Relaxed structures from a DFT study of Ru on Si's site paired with one Si vacancy in Ru2Si (Pnma)

They can include metastable forms and reference structures, such as a clean host or a free molecule. Learned potentials proposed many of the starting structures, and made any amorphous part.

A periodic cell (Ru65Si30), relaxed in r2SCAN:
95
Lattice="0 -8.0107 7.3918 0 8.0107 7.3918 -10.5297 0 7.3918" pbc="T T T"
Si -1.016 0.911 2.97
Ru -1.779 -1.028 4.19
Ru -1.625 2.878 4.232
Si -4.245 -1.012 4.459
Ru -0.125 5.006 5.224
Ru -0.11 -3.004 5.254
Ru -5.32 1.019 5.272
Ru -0.057 0.953 5.285
Ru -2.777 -3.004 5.864
Ru -2.704 0.943 5.86
Si -6.817 -1.008 6.648
Si -1.585 -4.97 6.677
Si -1.585 -1.038 6.677
Si -1.626 2.971 6.707
Ru -4.375 3.051 6.846
Ru -4.35 -0.999 7.038
Ru -0.932 5.006 7.787
Ru -0.856 -6.981 7.895
Ru -6.109 -3.005 7.859
Ru -0.93 -3.004 7.914
Ru -6.143 0.952 7.938
Ru -0.856 0.973 7.894
Si -8.93 0.992 8.07
Si -3.737 1.093 8.118
Si -3.644 5.006 8.073
Ru -3.612 -3.004 8.474
Ru -7.826 -1.03 8.941
Ru -7.817 3.004 8.946
Ru -2.558 3.033 8.971
Ru -2.558 6.98 8.971
Ru -2.476 -5.117 9.072
Ru -2.476 -0.892 9.072
Ru -10.449 -1.035 9.492
Ru -5.182 3.017 9.502
Ru -5.135 -4.862 9.582
Ru -5.135 -1.147 9.582
Si -6.535 -3.004 10.278
Ru -1.494 -3.004 10.349
Si -6.351 5.006 10.273
Si -1.081 5.006 10.329
Si -6.306 1.02 10.398
Si -1.016 1.091 10.362
Ru -3.513 -7.033 10.611
Ru -8.866 -3.004 10.597
Ru -8.793 1.005 10.573
Ru -3.513 1.024 10.611
Ru -3.536 5.006 10.625
Ru -7.07 -5.042 11.565
Ru -7.07 -0.967 11.565
Ru -1.625 -0.876 11.624
Ru -7.006 3.024 11.557
Ru -1.779 3.03 11.582
Ru -7.006 6.989 11.557
Si -9.488 -5.005 11.813
Si -4.039 -4.972 11.801
Si -9.488 -1.004 11.813
Si -4.039 -1.036 11.801
Si -9.453 3.011 11.81
Si -4.244 3.014 11.851
Ru -5.311 -3.004 12.374
Ru -5.32 0.983 12.664
Ru -0.057 1.049 12.677
Ru -5.381 5.006 12.654
Ru -2.709 -3.004 13.014
Ru -7.962 -7.03 13.2
Ru -7.963 -3.005 13.194
Ru -7.962 1.021 13.2
Ru -7.991 5.006 13.209
Ru -2.704 1.059 13.251
Si -6.821 -5.051 14.05
Si -6.821 -0.958 14.05
Si -6.817 3.01 14.04
Si -1.626 -0.969 14.099
Ru -4.375 -1.049 14.238
Ru -9.655 -4.99 14.297
Ru -9.655 -1.018 14.297
Ru -9.697 3.003 14.27
Ru -9.697 7.01 14.27
Ru -4.35 3.001 14.429
Ru -6.118 -3.004 15.168
Ru -6.143 1.05 15.33
Si -8.953 -3.004 15.505
Si -3.737 0.909 15.51
Si -8.929 1.01 15.462
Si -8.995 5.006 15.478
Ru -7.817 -1.002 16.337
Ru -7.826 3.032 16.332
Ru -10.463 -4.971 16.934
Ru -10.463 -1.038 16.934
Ru -5.182 -1.015 16.894
Ru -10.449 3.037 16.884
Si -6.306 0.982 17.79
Ru -8.787 -3.004 17.98
Ru -8.793 0.997 17.965
Si -9.453 -1.009 19.202

A periodic cell (Ru65Si30), relaxed in r2SCAN:
95
Lattice="0 -8.0107 7.3918 0 8.0107 7.3918 -10.5297 0 7.3918" pbc="T T T"
Si -1.011 0.928 2.966
Ru -1.768 -1.024 4.185
Ru -1.657 2.884 4.23
Si -4.223 -0.995 4.426
Ru -0.087 -2.998 5.239
Ru -0.111 4.98 5.246
Ru -5.317 1.008 5.26
Ru -0.049 0.952 5.281
Ru -2.698 0.949 5.846
Ru -2.722 -2.996 5.861
Si -1.578 -4.991 6.674
Si -6.794 -1.013 6.656
Si -1.557 -1.023 6.679
Si -1.607 2.956 6.704
Ru -4.357 3.028 6.872
Ru -4.341 -1.002 6.956
Ru -0.953 5.003 7.778
Ru -0.925 -6.977 7.886
Ru -6.075 -3.001 7.912
Ru -0.88 -3.004 7.914
Ru -6.143 0.997 7.877
Ru -0.882 0.959 7.912
Si -8.98 0.992 8.088
Si -3.703 1.041 8.109
Si -3.679 5.009 8.102
Si -3.655 -3.007 8.251
Ru -7.831 -1.009 8.916
Ru -7.823 2.991 8.962
Ru -2.556 3.045 8.955
Ru -2.565 6.983 8.973
Ru -2.528 -4.957 9.057
Ru -2.522 -1.06 9.094
Ru -10.451 -1.037 9.499
Ru -5.179 -0.958 9.469
Ru -5.186 3.006 9.509
Ru -5.174 -4.983 9.572
Si -6.37 -2.978 10.341
Si -6.33 5.002 10.345
Si -1.085 5.007 10.332
Ru -1.398 -3.007 10.387
Si -6.304 1.009 10.381
Si -0.978 1.105 10.352
Ru -3.486 -7.014 10.588
Ru -8.773 -2.99 10.596
Ru -8.773 0.986 10.589
Ru -3.472 1.056 10.571
Ru -3.53 5.01 10.619
Ru -7.054 -5.034 11.564
Ru -6.979 -0.988 11.557
Ru -1.55 -0.875 11.615
Ru -7.003 3.01 11.573
Ru -1.777 3.024 11.595
Ru -7.025 6.999 11.571
Ru -4.061 -1.09 11.734
Si -9.479 -4.985 11.8
Si -4.089 -4.976 11.776
Si -9.444 -1.01 11.811
Si -9.459 2.993 11.798
Si -4.234 3.028 11.827
Ru -5.363 -3.091 12.589
Ru -5.311 0.992 12.653
Ru -0.06 1.067 12.672
Ru -5.351 5.021 12.678
Ru -2.755 -2.95 12.949
Ru -7.969 -7.018 13.205
Ru -7.988 -3.019 13.211
Ru -7.952 1.018 13.208
Ru -2.752 0.951 13.181
Ru -7.978 5.007 13.244
Si -6.835 -0.985 14.048
Si -6.836 -5.019 14.056
Si -1.643 -0.983 14.093
Si -6.806 3.024 14.068
Ru -9.645 -4.995 14.3
Ru -4.385 -1.062 14.252
Ru -9.63 -1.009 14.287
Ru -9.687 2.994 14.273
Ru -4.34 2.99 14.344
Ru -9.715 7.017 14.263
Ru -6.145 -3.011 15.238
Ru -6.145 1.03 15.306
Si -8.954 -3.003 15.529
Si -3.724 0.941 15.505
Si -8.941 1.009 15.476
Si -9.027 5.012 15.494
Ru -7.814 -0.996 16.346
Ru -7.826 3.024 16.341
Ru -10.474 -4.998 16.921
Ru -10.456 -1.03 16.914
Ru -5.192 -1.007 16.92
Ru -10.447 3.068 16.886
Si -6.321 0.99 17.773
Ru -8.787 -3.015 18.005
Ru -8.801 1.008 17.976
Si -9.45 -1.01 19.197

A periodic cell (Ru65Si30), relaxed in r2SCAN:
95
Lattice="0 -8.0107 7.3918 0 8.0107 7.3918 -10.5297 0 7.3918" pbc="T T T"
Si -1.008 0.923 2.97
Ru -1.782 -1.028 4.165
Ru -1.621 2.894 4.226
Si -4.238 -0.996 4.421
Ru -0.095 -2.989 5.256
Ru -0.058 0.94 5.276
Ru -5.327 1.003 5.263
Ru -0.162 5.12 5.328
Ru -2.707 0.934 5.829
Ru -2.738 -2.983 5.861
Si -1.522 -1.032 6.645
Si -1.586 -4.942 6.683
Si -6.834 -1.013 6.67
Si -1.667 2.952 6.7
Ru -4.401 -1.006 6.946
Ru -4.362 3.028 6.852
Ru -0.934 4.958 7.814
Ru -0.907 -6.935 7.888
Ru -6.137 -3.012 7.865
Ru -0.831 -3.008 7.903
Ru -6.139 0.963 7.928
Ru -0.884 0.972 7.878
Si -3.625 5.019 8.048
Si -8.927 1.025 8.119
Si -3.708 1.034 8.098
Si -3.717 -3.01 8.278
Ru -7.82 3.023 8.948
Ru -2.511 -1.078 8.959
Ru -7.814 -1.022 8.984
Ru -2.567 3.024 8.97
Ru -2.519 6.974 8.977
Ru -2.508 -4.932 9.067
Ru -10.424 -1.025 9.533
Ru -5.196 3.028 9.489
Ru -5.179 -4.927 9.596
Ru -5.166 -1.09 9.586
Si -6.498 -3.003 10.301
Si -1.058 1.099 10.325
Si -6.391 5.014 10.282
Si -1.057 5.008 10.339
Ru -1.33 -2.989 10.362
Si -6.286 1.004 10.394
Ru -3.485 -7.009 10.571
Ru -8.845 -3.01 10.602
Ru -8.766 0.999 10.6
Ru -3.538 1.001 10.558
Ru -3.517 5.006 10.608
Ru -1.713 -0.86 11.494
Ru -7.087 -5.036 11.591
Ru -7.035 -0.97 11.615
Ru -7.021 3.029 11.551
Ru -1.76 3.03 11.586
Ru -7.023 6.986 11.566
Si -9.511 -5.014 11.809
Si -4.062 -4.99 11.772
Si -9.451 -1.006 11.825
Si -4.123 -1.017 11.818
Si -9.463 2.997 11.816
Si -4.238 3.009 11.797
Ru -5.319 -3.027 12.434
Ru -5.36 5 12.646
Ru -0.14 0.903 12.747
Ru -5.335 1.037 12.674
Ru -2.744 -3.049 12.994
Ru -7.974 -7.039 13.221
Ru -7.957 -3.004 13.204
Ru -7.96 1.036 13.226
Ru -2.742 1.122 13.2
Ru -7.991 4.997 13.224
Ru -1.527 -0.979 13.946
Si -6.795 3.008 14.049
Si -6.811 -5.044 14.058
Si -6.815 -0.958 14.078
Ru -9.658 -5.019 14.251
Ru -9.613 -1.002 14.292
Ru -4.353 -1.025 14.258
Ru -9.733 3.005 14.25
Ru -9.602 7.009 14.338
Ru -4.344 3.013 14.377
Ru -6.101 -2.996 15.177
Ru -6.105 1.037 15.324
Si -8.925 -3.011 15.497
Si -3.669 0.939 15.494
Si -8.958 1.018 15.491
Si -8.965 4.971 15.502
Ru -7.837 2.995 16.341
Ru -7.812 -0.993 16.351
Ru -10.458 -5.011 16.926
Ru -10.469 -0.99 16.887
Ru -5.178 -1.012 16.906
Ru -10.453 3.019 16.898
Si -6.341 0.994 17.78
Ru -8.877 -3.003 18.011
Ru -8.826 0.994 18.017
Si -9.471 -1.006 19.206

A periodic cell (Ru65Si30), relaxed in r2SCAN:
95
Lattice="0 -8.0107 7.3918 0 8.0107 7.3918 -10.5297 0 7.3918" pbc="T T T"
Si -1.015 0.921 2.95
Ru -1.736 -1.033 4.217
Ru -1.625 2.881 4.239
Si -4.188 -1.004 4.464
Ru -0.086 -3.021 5.263
Ru -5.31 1.001 5.27
Ru -0.068 0.952 5.283
Ru -0.109 5.008 5.26
Ru -2.723 -3.005 5.866
Ru -2.694 0.947 5.912
Si -6.782 -1.017 6.639
Si -1.599 -5.001 6.7
Si -1.565 -1.031 6.708
Si -1.628 2.979 6.705
Ru -4.368 3.032 6.834
Ru -4.351 -1.003 6.988
Ru -0.953 5.01 7.793
Ru -0.917 -6.98 7.898
Ru -6.082 -3.013 7.909
Ru -0.873 -3.007 7.92
Ru -6.156 0.965 7.905
Ru -0.842 0.971 7.913
Si -8.955 0.985 8.065
Si -3.752 1.048 8.144
Si -3.639 4.964 8.076
Si -3.662 -2.969 8.295
Ru -7.837 -1.025 8.919
Ru -7.824 3.001 8.939
Ru -2.553 3.003 8.972
Ru -2.541 6.938 9.02
Ru -2.505 -4.902 9.08
Ru -2.502 -1.037 9.079
Ru -5.133 -5.121 9.473
Ru -10.449 -1.055 9.492
Ru -5.186 2.994 9.491
Ru -5.175 -1.051 9.605
Si -6.468 -3.009 10.293
Si -6.347 5 10.293
Ru -1.37 -2.985 10.408
Si -6.351 1.007 10.359
Si -1.019 1.09 10.355
Si -1.074 4.996 10.355
Ru -8.83 -3.008 10.587
Ru -8.82 1.002 10.554
Ru -3.487 1.005 10.607
Ru -3.548 5.009 10.607
Ru -3.464 -7.005 10.68
Ru -7.008 -5.03 11.547
Ru -6.99 6.989 11.525
Ru -7.094 -0.977 11.562
Ru -1.603 -0.861 11.634
Ru -7.011 3.017 11.552
Ru -1.797 3.033 11.583
Si -4.081 -4.907 11.746
Si -9.431 -5 11.821
Si -9.509 -1.008 11.797
Si -4.038 -1.047 11.785
Si -9.458 3.002 11.809
Si -4.269 2.993 11.809
Ru -5.323 -2.97 12.45
Ru -5.349 0.969 12.619
Ru -5.352 5.027 12.645
Ru -0.061 1.078 12.666
Ru -2.713 -2.993 12.991
Ru -7.963 -7.031 13.195
Ru -7.969 -3.036 13.195
Ru -7.975 1.023 13.177
Ru -2.74 1.049 13.212
Ru -7.977 5.034 13.225
Si -6.813 -5.032 14.046
Si -6.834 -1.018 14.005
Si -6.838 3.048 14.027
Si -1.68 -0.954 14.12
Ru -9.659 -5.008 14.304
Ru -4.34 -1.064 14.281
Ru -9.63 -1.015 14.281
Ru -9.698 3.007 14.273
Ru -4.36 3.067 14.344
Ru -9.745 7.029 14.26
Ru -6.103 -2.998 15.216
Ru -6.225 1.02 15.233
Si -8.947 -3.004 15.506
Si -8.933 1.008 15.458
Si -9.02 5.015 15.475
Ru -3.771 0.997 15.611
Ru -7.802 -1.001 16.325
Ru -7.825 3.021 16.321
Ru -5.12 -0.894 16.842
Ru -10.466 -4.972 16.931
Ru -10.448 -1.012 16.921
Ru -10.448 3.045 16.896
Si -6.33 0.985 17.768
Ru -8.802 -3.001 17.996
Ru -8.791 1.005 17.966
Si -9.438 -0.996 19.204

A periodic cell (Ru65Si30), relaxed in r2SCAN:
95
Lattice="0 -8.0107 7.3918 0 8.0107 7.3918 -10.5297 0 7.3918" pbc="T T T"
Si -1.033 0.916 2.972
Ru -1.8 -1.029 4.199
Ru -1.634 2.87 4.215
Si -4.231 -0.999 4.415
Ru -0.103 -2.982 5.265
Ru -0.065 0.936 5.291
Ru -5.322 1.007 5.271
Ru -0.136 4.963 5.262
Ru -2.731 -3.013 5.867
Ru -2.704 0.957 5.86
Si -6.788 -1.01 6.642
Si -1.574 -4.975 6.701
Si -1.58 -1.028 6.688
Si -1.632 2.965 6.711
Ru -4.361 3.034 6.849
Ru -4.35 -1.006 6.961
Ru -6.134 -3.004 7.837
Ru -0.967 4.996 7.811
Ru -0.907 -6.968 7.929
Ru -0.856 -3.003 7.921
Ru -6.169 0.964 7.893
Ru -0.87 0.964 7.911
Si -8.971 0.991 8.097
Si -3.747 1.036 8.128
Si -3.65 5.004 8.073
Si -3.703 -3.001 8.27
Ru -7.839 -1.023 8.934
Ru -7.818 2.98 8.934
Ru -2.567 3.009 8.977
Ru -2.556 6.987 8.969
Ru -2.527 -4.939 9.06
Ru -2.512 -1.066 9.051
Ru -10.457 -1.04 9.543
Ru -5.191 2.985 9.498
Ru -5.185 -4.915 9.593
Ru -5.179 -1.071 9.581
Si -6.501 -3.006 10.285
Si -6.313 4.978 10.28
Si -1.088 5.002 10.338
Ru -1.391 -3.006 10.395
Si -6.304 1.01 10.388
Si -1.008 1.067 10.365
Ru -3.506 -7.004 10.587
Ru -8.844 -2.998 10.595
Ru -8.782 0.993 10.584
Ru -3.484 0.992 10.597
Ru -3.539 4.996 10.609
Ru -6.921 6.995 11.523
Ru -7.095 -5.035 11.607
Ru -7.066 -0.975 11.568
Ru -1.622 -0.872 11.604
Ru -7.027 3.021 11.583
Ru -1.764 3.029 11.578
Si -9.519 -4.966 11.803
Si -4.057 -4.965 11.78
Si -4.048 -1.063 11.763
Si -9.474 -1.004 11.83
Si -9.477 2.967 11.802
Si -4.226 2.994 11.817
Ru -5.318 -3.011 12.418
Ru -5.36 5.002 12.649
Ru -5.314 0.993 12.659
Ru -0.083 1.089 12.693
Ru -2.719 -3.018 12.999
Ru -8.019 -7.119 13.151
Ru -7.972 -2.987 13.194
Ru -7.967 1.011 13.205
Ru -2.706 1.064 13.245
Ru -8.042 5.108 13.165
Si -6.805 -5.03 14.047
Si -6.783 -0.967 14.023
Si -6.801 3.005 14.041
Si -1.651 -0.974 14.083
Ru -4.344 -1.039 14.216
Ru -9.627 -5.004 14.283
Ru -9.646 -1.006 14.322
Ru -9.691 3.002 14.268
Ru -9.745 7.02 14.319
Ru -4.359 3.007 14.36
Ru -6.117 -2.999 15.176
Ru -6.148 1.04 15.31
Si -8.921 -3.01 15.507
Si -8.924 1.014 15.48
Si -3.722 0.954 15.51
Si -9.035 5.01 15.491
Ru -7.792 -1.003 16.309
Ru -7.837 3.055 16.316
Ru -10.467 -4.983 16.916
Ru -10.441 -1.036 16.917
Ru -5.176 -1.011 16.868
Ru -10.456 3.032 16.885
Si -6.262 1.03 17.773
Ru -8.79 -3.053 18.002
Ru -8.779 1.053 17.984
Ru -9.361 -0.992 19.286

A periodic cell (Ru65Si30), relaxed in r2SCAN:
95
Lattice="0 -8.0107 7.3918 0 8.0107 7.3918 -10.5297 0 7.3918" pbc="T T T"
Si -1.401 0.982 2.893
Ru -1.683 -1.032 4.208
Ru -1.676 2.981 4.213
Si -4.065 -0.958 4.442
Ru -5.317 0.972 5.092
Ru -0.059 -3.016 5.222
Ru -0.089 1.006 5.196
Ru -0.104 5.025 5.296
Ru -2.706 -3.019 5.83
Ru -2.713 0.976 5.797
Si -6.802 -1.042 6.643
Si -1.593 -5.034 6.673
Si -1.574 -1.021 6.685
Si -1.619 3.024 6.692
Ru -4.363 -0.984 6.917
Ru -4.395 2.985 6.885
Ru -0.839 -3.029 7.821
Ru -6.129 0.999 7.793
Ru -0.894 1.002 7.823
Ru -0.915 -7.016 7.887
Ru -6.141 -3.05 7.94
Ru -0.876 5.031 7.871
Si -3.712 -2.957 8.127
Si -8.947 0.99 8.092
Si -3.668 1.009 8.102
Si -3.728 4.948 8.143
Ru -7.807 -0.991 8.935
Ru -7.81 2.982 8.943
Ru -2.486 -1.087 9.03
Ru -2.548 2.994 8.974
Ru -2.469 -4.841 9.058
Ru -2.506 6.91 9.054
Ru -10.437 -0.988 9.53
Ru -5.165 -0.987 9.512
Ru -5.179 2.994 9.514
Ru -5.127 -5.137 9.553
Ru -1.107 -2.982 10.274
Si -6.32 1.007 10.301
Si -1.058 1.042 10.334
Si -6.29 -2.989 10.408
Si -6.309 4.994 10.404
Si -1.042 4.976 10.354
Ru -8.735 -3.007 10.572
Ru -3.592 -3.005 10.65
Ru -8.744 1.005 10.592
Ru -3.509 0.993 10.601
Ru -3.523 5.003 10.623
Ru -7.04 -4.99 11.566
Ru -6.995 -0.981 11.56
Ru -1.757 -0.947 11.574
Ru -7.021 3.004 11.562
Ru -1.777 3.001 11.578
Ru -7.078 6.978 11.556
Si -4.081 -5.098 11.831
Si -9.47 -5.004 11.807
Si -9.449 -1.002 11.789
Si -9.483 3.034 11.787
Si -4.238 2.996 11.839
Si -4.253 -0.977 11.861
Ru -5.373 1.02 12.649
Ru -5.338 -3.025 12.689
Ru -0.112 1.003 12.657
Ru -5.332 5.035 12.67
Ru -7.973 -7.023 13.185
Ru -7.969 -2.993 13.213
Ru -7.986 1.011 13.195
Ru -7.977 4.997 13.22
Ru -2.735 -2.988 13.254
Ru -2.785 1.02 13.256
Si -6.826 -0.994 14.034
Si -6.814 3.005 14.036
Si -6.835 -4.97 14.051
Si -1.647 -0.974 14.081
Ru -9.646 -5.026 14.268
Ru -9.65 -0.999 14.254
Ru -9.686 3.013 14.277
Ru -9.69 7.018 14.289
Ru -4.362 -1.01 14.399
Ru -4.345 3.016 14.399
Ru -6.155 -2.954 15.35
Ru -6.105 1.008 15.251
Si -8.935 -3.005 15.495
Si -8.967 1.015 15.467
Si -8.951 5.012 15.49
Ru -3.618 0.997 15.831
Ru -7.813 -0.948 16.327
Ru -7.817 2.971 16.332
Ru -10.42 -5.094 16.897
Ru -10.418 -0.924 16.86
Ru -10.443 3.018 16.89
Ru -5.138 -0.854 16.962
Si -6.5 1.006 17.701
Ru -8.804 -2.993 17.974
Ru -8.859 1.004 17.994
Si -9.519 -1.021 19.195

A periodic cell (Ru65Si30), relaxed in r2SCAN:
95
Lattice="0 -8.0107 7.3918 0 8.0107 7.3918 -10.5297 0 7.3918" pbc="T T T"
Si -1.093 1.039 2.979
Ru -1.733 -0.994 4.216
Si -4.204 -1.016 4.426
Ru -0.089 1.034 5.235
Ru -0.071 -3.017 5.255
Ru -5.342 1 5.253
Ru -0.082 5.014 5.304
Ru -2.699 -3.016 5.808
Ru -2.704 1.04 5.849
Si -6.783 -1.008 6.646
Si -1.568 3.001 6.613
Si -1.613 -5.018 6.702
Si -1.579 -1.012 6.685
Ru -4.332 -0.97 6.916
Ru -4.401 2.998 6.9
Ru -0.906 5.007 7.846
Ru -0.91 -7.013 7.876
Ru -6.076 -3 7.917
Ru -0.872 -3.019 7.884
Ru -6.154 1.003 7.86
Ru -0.851 0.984 7.89
Si -3.626 -2.97 8.087
Si -8.953 0.98 8.082
Si -3.709 1.018 8.143
Si -3.656 4.953 8.098
Ru -7.825 -1.014 8.93
Ru -7.815 2.989 8.944
Ru -2.505 -1.066 9.029
Ru -2.53 2.991 8.954
Ru -2.527 6.935 9.006
Ru -2.474 -4.92 9.066
Ru -5.105 -5.152 9.471
Ru -10.455 -1.011 9.515
Ru -5.189 -0.957 9.505
Ru -5.178 2.989 9.512
Si -6.36 1.013 10.331
Ru -1.183 -3.091 10.418
Si -6.354 -3.001 10.355
Si -1.031 1.022 10.36
Si -6.331 5.002 10.35
Si -1.048 5.009 10.376
Ru -8.779 -3.011 10.596
Ru -3.683 -3.002 10.567
Ru -8.786 0.981 10.573
Ru -3.484 0.999 10.602
Ru -3.519 5.001 10.592
Ru -3.483 -7.022 10.671
Ru -7.011 -5.013 11.539
Ru -7.007 6.995 11.53
Ru -7.02 -0.993 11.558
Ru -1.792 -0.966 11.604
Ru -7.001 3.018 11.563
Ru -1.763 3.008 11.57
Si -9.454 -5.021 11.829
Si -9.487 -1.006 11.796
Si -4.294 -0.966 11.808
Si -9.412 3.019 11.819
Si -4.224 3 11.81
Si -4.026 -5.017 11.874
Ru -5.361 -3.033 12.641
Ru -5.37 1.024 12.622
Ru -5.333 5.027 12.643
Ru -0.1 0.996 12.651
Ru -2.712 -3.072 13.117
Ru -7.982 -7.023 13.194
Ru -7.98 -3.028 13.216
Ru -7.976 1.018 13.176
Ru -2.751 1.032 13.206
Ru -7.956 5.026 13.234
Si -6.835 -5.002 14.041
Si -6.849 -1.038 14.028
Si -6.831 3.041 14.045
Si -1.649 -0.988 14.083
Ru -9.67 -5.025 14.308
Ru -4.351 -1.074 14.293
Ru -9.657 -0.976 14.254
Ru -9.677 3.016 14.274
Ru -4.355 3.047 14.336
Ru -9.702 6.999 14.28
Ru -6.205 0.993 15.215
Ru -6.128 -2.996 15.305
Si -8.958 -2.992 15.503
Si -8.936 1.021 15.469
Si -8.975 4.999 15.503
Ru -3.752 0.989 15.612
Ru -7.823 -0.986 16.327
Ru -7.798 3.005 16.335
Ru -5.129 -0.899 16.842
Ru -10.422 -5.062 16.931
Ru -10.461 -1.026 16.918
Ru -10.44 3.027 16.905
Si -6.359 0.992 17.745
Ru -8.802 -2.999 17.995
Ru -8.81 0.997 17.973
Si -9.463 -1.007 19.199

A periodic cell (Ru65Si30), relaxed in r2SCAN:
95
Lattice="0 -8.0107 7.3918 0 8.0107 7.3918 -10.5297 0 7.3918" pbc="T T T"
Si -1.075 0.974 2.936
Ru -1.724 3.024 4.138
Ru -1.746 -1.002 4.184
Si -4.192 -1.002 4.413
Ru -0.079 -3.035 5.193
Ru -0.079 1.032 5.194
Ru -5.341 0.981 5.275
Ru -0.1 5.033 5.277
Ru -2.704 -3 5.821
Ru -2.704 0.997 5.821
Si -6.8 -1.002 6.641
Si -1.561 -4.991 6.657
Si -1.564 -1.001 6.671
Si -1.561 2.988 6.657
Ru -4.33 -1.002 6.947
Ru -4.364 2.996 6.951
Ru -0.846 -3.011 7.796
Ru -0.845 1.008 7.797
Ru -0.867 -7.005 7.862
Ru -6.143 -2.996 7.89
Ru -6.144 0.993 7.889
Ru -0.867 5.001 7.862
Si -3.693 -3 8.134
Si -8.928 0.985 8.098
Si -3.693 0.997 8.134
Si -3.731 5.006 8.156
Ru -7.806 2.997 8.944
Ru -2.485 -4.902 9.02
Ru -7.803 -1.002 8.95
Ru -2.485 2.899 9.02
Ru -2.561 7.009 8.973
Ru -2.466 -1.001 9.093
Ru -5.174 -4.999 9.543
Ru -10.429 -1.002 9.49
Ru -5.152 -1.002 9.526
Ru -5.174 2.996 9.543
Ru -1.032 -2.931 10.218
Ru -1.033 0.928 10.219
Si -1.076 5.034 10.328
Si -6.3 -3.003 10.386
Si -6.3 1 10.386
Si -6.317 5.005 10.396
Ru -3.505 -6.996 10.589
Ru -8.741 -3.001 10.593
Ru -3.537 -2.982 10.629
Ru -8.741 0.998 10.593
Ru -3.537 0.978 10.629
Ru -3.505 4.993 10.588
Ru -1.724 2.984 11.53
Ru -7.041 -5.016 11.57
Ru -6.991 -1.002 11.575
Ru -1.816 -1.002 11.608
Ru -7.041 3.013 11.57
Ru -7.128 7.009 11.573
Si -9.509 -5.034 11.781
Si -9.452 -1.002 11.82
Si -9.509 3.03 11.781
Si -4.199 -5.025 11.852
Si -4.28 -1.002 11.861
Si -4.199 3.021 11.852
Ru -5.345 -3.037 12.688
Ru -5.346 1.034 12.689
Ru -0.1 0.975 12.669
Ru -5.341 5.027 12.666
Ru -7.979 -7.012 13.208
Ru -7.977 -3.016 13.203
Ru -7.977 1.013 13.203
Ru -7.979 5.009 13.208
Ru -2.728 -3.045 13.278
Ru -2.728 1.042 13.278
Si -6.815 -5.018 14.046
Si -6.814 3.015 14.046
Si -6.861 -1.002 14.076
Si -1.609 -1.002 14.09
Ru -9.643 -1.002 14.222
Ru -9.628 -5.017 14.261
Ru -4.397 -1.002 14.318
Ru -9.628 3.014 14.261
Ru -4.364 3.012 14.342
Ru -9.649 7.009 14.251
Ru -6.175 -3.011 15.292
Ru -6.175 1.008 15.292
Si -8.955 -2.995 15.499
Si -8.955 0.992 15.499
Si -3.731 1.002 15.548
Si -8.928 5.022 15.49
Ru -7.806 3.011 16.336
Ru -7.885 -1.002 16.368
Ru -10.405 -5.074 16.86
Ru -5.247 -1.002 16.93
Ru -10.405 3.07 16.86
Si -6.317 1.003 17.788
Ru -8.802 -3.016 17.991
Ru -8.802 1.013 17.991
Si -9.713 -1.002 18.941

A periodic cell (Ru65Si30), relaxed in r2SCAN:
95
Lattice="0 -8.0107 7.3918 0 8.0107 7.3918 -10.5297 0 7.3918" pbc="T T T"
Si -1.137 0.961 2.912
Ru -1.767 -1.013 4.185
Ru -1.762 2.963 4.176
Si -4.205 -0.999 4.445
Ru -0.068 -3 5.202
Ru -0.087 1.01 5.231
Ru -5.349 0.975 5.26
Ru -0.115 5.007 5.288
Ru -2.701 -3.016 5.842
Ru -2.727 0.977 5.795
Si -1.553 -0.998 6.647
Si -1.595 -5.035 6.7
Si -6.815 -1.008 6.652
Si -1.612 3.004 6.667
Ru -4.355 -1.007 6.943
Ru -4.387 3.011 6.91
Ru -0.825 -3.003 7.809
Ru -0.875 -7.019 7.865
Ru -6.16 -2.998 7.899
Ru -6.136 0.997 7.866
Ru -0.907 1.002 7.855
Ru -0.875 5.012 7.855
Si -3.735 -3.02 8.133
Si -8.955 0.994 8.098
Si -3.679 1.011 8.111
Si -3.752 5.002 8.154
Ru -7.821 -0.993 8.948
Ru -7.817 2.987 8.948
Ru -2.48 -4.887 9.039
Ru -2.489 -1.113 9.019
Ru -2.55 3.021 8.97
Ru -2.581 6.997 8.957
Ru -5.157 -5.01 9.513
Ru -10.454 -1.026 9.509
Ru -5.177 -0.986 9.531
Ru -5.188 2.993 9.529
Ru -1.134 -3.006 10.257
Si -6.353 1.006 10.336
Si -1.034 1.043 10.344
Si -1.091 5.002 10.336
Si -6.29 -2.991 10.4
Si -6.325 4.988 10.397
Ru -3.559 -7.006 10.505
Ru -8.727 -3.014 10.577
Ru -8.791 1.003 10.602
Ru -3.473 0.994 10.599
Ru -3.518 5.016 10.615
Ru -3.587 -3.001 10.652
Ru -6.99 -5.006 11.566
Ru -7.019 -0.982 11.572
Ru -1.742 -0.962 11.567
Ru -7.049 3.001 11.567
Ru -1.749 3.012 11.586
Ru -7.031 6.986 11.566
Si -9.457 -5.012 11.797
Si -4.24 -5.033 11.835
Si -9.471 -1.004 11.786
Si -4.231 -0.964 11.845
Si -9.505 3.035 11.794
Si -4.203 2.994 11.814
Ru -0.085 0.994 12.642
Ru -5.338 -2.953 12.713
Ru -5.353 1.025 12.652
Ru -5.328 4.96 12.691
Ru -7.977 -7.022 13.201
Ru -7.975 -3.002 13.206
Ru -7.953 1.015 13.236
Ru -2.765 1.023 13.237
Ru -7.981 4.998 13.216
Ru -2.738 -2.987 13.263
Si -6.845 -5.01 14.05
Si -6.82 -1.006 14.046
Si -6.785 3.014 14.043
Si -1.634 -0.974 14.085
Ru -9.641 -5.013 14.264
Ru -9.622 -0.99 14.262
Ru -9.669 3.002 14.291
Ru -9.671 7.005 14.287
Ru -4.329 -0.898 14.386
Ru -4.3 2.906 14.378
Ru -6.061 1.001 15.248
Ru -6.176 -3.009 15.301
Si -8.92 -2.997 15.5
Si -8.96 1.011 15.499
Si -8.943 5 15.498
Ru -7.798 -0.973 16.338
Ru -7.798 2.988 16.335
Ru -10.425 -5.075 16.877
Ru -5.177 -1.015 16.924
Ru -10.417 -0.932 16.864
Ru -10.438 3.024 16.898
Si -6.292 0.995 17.735
Ru -8.81 -2.996 17.98
Ru -8.759 1.002 17.997
Si -9.503 -1.021 19.184
